Relaxed structures: R3m NiS(10-11) on P42/mnm MoO2(101)

2 cells of NiS(10-11) on 2 of MoO2(101), with [01-1-1] along [10-1]; the film is strained by +2.9% and −3.4% in the plane and +0.4% along its normal. The learned potential PET-MAD placed the film on the substrate, for up to three pairs of terminations. DFT then relaxed up to 6 Å on each side of the interface, with the rest of the substrate held and the rest of the film rigid, and the same atoms of each slab alone.

The interface (20 Mo, 24 Ni, 40 O and 24 S atoms), relaxed in r2SCAN+rVV10:
108
Lattice="0 5.6079 0 -9.8239 0 0 0 0 35.84" pbc="T T F"
O -8.702 1.42 6.535
O -3.791 1.42 6.535
O -8.486 4.228 6.536
O -3.574 4.228 6.536
Mo -7.523 2.648 7.273
Mo -2.611 2.648 7.273
Mo -9.663 5.453 7.273
Mo -4.751 5.453 7.273
O -6.268 1.129 7.733
O -1.356 1.129 7.733
O -6.011 3.932 7.732
O -1.099 3.932 7.732
O -8.743 0.258 8.886
O -3.831 0.258 8.886
O -8.448 3.062 8.883
O -3.536 3.062 8.883
Mo -7.304 1.494 9.446
Mo -2.392 1.494 9.446
Mo -4.974 4.297 9.443
Mo -0.062 4.297 9.443
O -5.9 2.633 10.204
O -0.988 2.633 10.204
O -6.377 5.438 10.205
O -1.465 5.438 10.205
O -8.349 1.468 11.233
O -3.437 1.468 11.233
O -8.839 4.268 11.234
O -3.927 4.268 11.234
Mo -4.912 2.611 11.978
Mo 0 2.611 11.978
Mo -7.368 5.415 11.978
Mo -2.456 5.415 11.978
O -5.976 1.031 12.547
O -1.066 1.038 12.546
O -1.385 3.84 12.543
O -6.311 3.83 12.554
O -8.432 0.241 13.615
O -3.51 0.241 13.603
O -8.768 3.034 13.607
O -3.849 3.059 13.612
Mo -4.908 1.476 14.174
Mo -0.033 1.467 14.196
Mo -7.383 4.259 14.171
Mo -2.416 4.282 14.183
O -1.488 2.605 14.905
O -5.859 5.369 14.905
O -0.964 5.401 14.898
O -6.413 2.557 14.953
O -3.884 1.477 15.924
O -8.851 1.48 16.01
O -8.393 4.244 15.97
O -3.442 4.295 16.008
Mo -4.962 5.31 16.635
Mo -7.337 2.59 16.714
Mo -2.439 2.496 16.773
Mo -0.029 5.376 16.789
O -6.226 1.061 17.137
O -6.043 3.909 17.133
O -1.4 1.037 17.2
O -1.081 3.84 17.229
S -3.652 2.649 18.748
S -8.572 5.459 18.723
Ni -6.754 1.125 18.944
Ni -1.772 3.734 19.044
Ni -0.543 0.259 19.906
Ni -5.474 3.115 19.894
Ni -4.195 0.935 19.964
Ni -9.071 3.723 19.998
S -5.825 5.237 20.425
S -7.409 2.427 20.526
S -0.824 2.38 20.515
S -2.531 5.215 20.458
S -4.394 2.331 21.691
S -9.304 5.135 21.687
Ni -7.406 0.565 21.962
Ni -2.484 3.361 21.96
Ni -5.034 0.465 22.726
Ni -0.126 3.252 22.733
Ni -6.312 2.642 22.783
Ni -1.395 5.443 22.774
S -8.248 1.948 23.532
S -1.7 1.936 23.517
S -6.589 4.741 23.518
S -3.334 4.756 23.52
S -5.234 1.772 24.546
S -0.322 4.576 24.546
Ni -8.271 0.038 24.853
Ni -3.359 2.842 24.853
Ni -7.214 2.106 25.728
Ni -1.026 2.717 25.733
Ni -2.303 4.91 25.728
Ni -5.938 5.521 25.733
S -9.167 1.336 26.43
S -2.676 1.429 26.431
S -4.255 4.14 26.43
S -7.588 4.233 26.431
S -6.09 1.298 27.586
S -1.178 4.102 27.586
Ni -4.196 2.366 27.949
Ni -9.108 5.17 27.949
Ni -8.107 1.814 28.363
Ni -1.734 2.105 28.359
Ni -3.195 4.618 28.363
Ni -6.646 4.909 28.359
S -3.18 0.93 29.37
S -0.047 1.164 29.353
S -8.092 3.734 29.37
S -4.959 3.967 29.353

The strained slab of R3m NiS(10-11) alone (24 Ni and 24 S atoms), relaxed in r2SCAN+rVV10:
48
Lattice="0 5.6079 0 -9.8239 0 0 0 0 24" pbc="T T F"
S -3.764 2.607 6.656
S -8.675 5.411 6.657
Ni -6.914 0.804 7.309
Ni -2.003 3.608 7.307
Ni -0.575 0.207 7.913
Ni -4.255 0.919 7.928
Ni -5.487 3.01 7.912
Ni -9.167 3.723 7.929
S -0.854 2.288 8.434
S -5.765 5.091 8.434
S -7.494 2.446 8.452
S -2.582 5.25 8.451
S -4.411 2.247 9.669
S -9.323 5.051 9.67
Ni -7.43 0.526 9.931
Ni -2.518 3.33 9.93
Ni -6.329 2.607 10.75
Ni -1.417 5.411 10.75
Ni -5.053 0.42 10.752
Ni -0.141 3.224 10.752
S -8.27 1.91 11.489
S -1.729 1.912 11.48
S -6.641 4.715 11.48
S -3.358 4.714 11.489
S -5.26 1.761 12.525
S -0.348 4.565 12.525
Ni -8.296 0.027 12.832
Ni -3.385 2.831 12.832
Ni -7.24 2.095 13.707
Ni -1.052 2.706 13.712
Ni -2.328 4.899 13.707
Ni -5.964 5.51 13.712
S -9.193 1.325 14.409
S -2.702 1.418 14.41
S -4.281 4.128 14.409
S -7.614 4.222 14.41
S -6.115 1.287 15.565
S -1.204 4.091 15.565
Ni -4.221 2.354 15.928
Ni -9.133 5.158 15.928
Ni -8.133 1.803 16.342
Ni -1.759 2.094 16.337
Ni -3.221 4.607 16.342
Ni -6.671 4.898 16.337
S -3.206 0.919 17.349
S -0.072 1.153 17.331
S -8.117 3.723 17.349
S -4.984 3.956 17.331
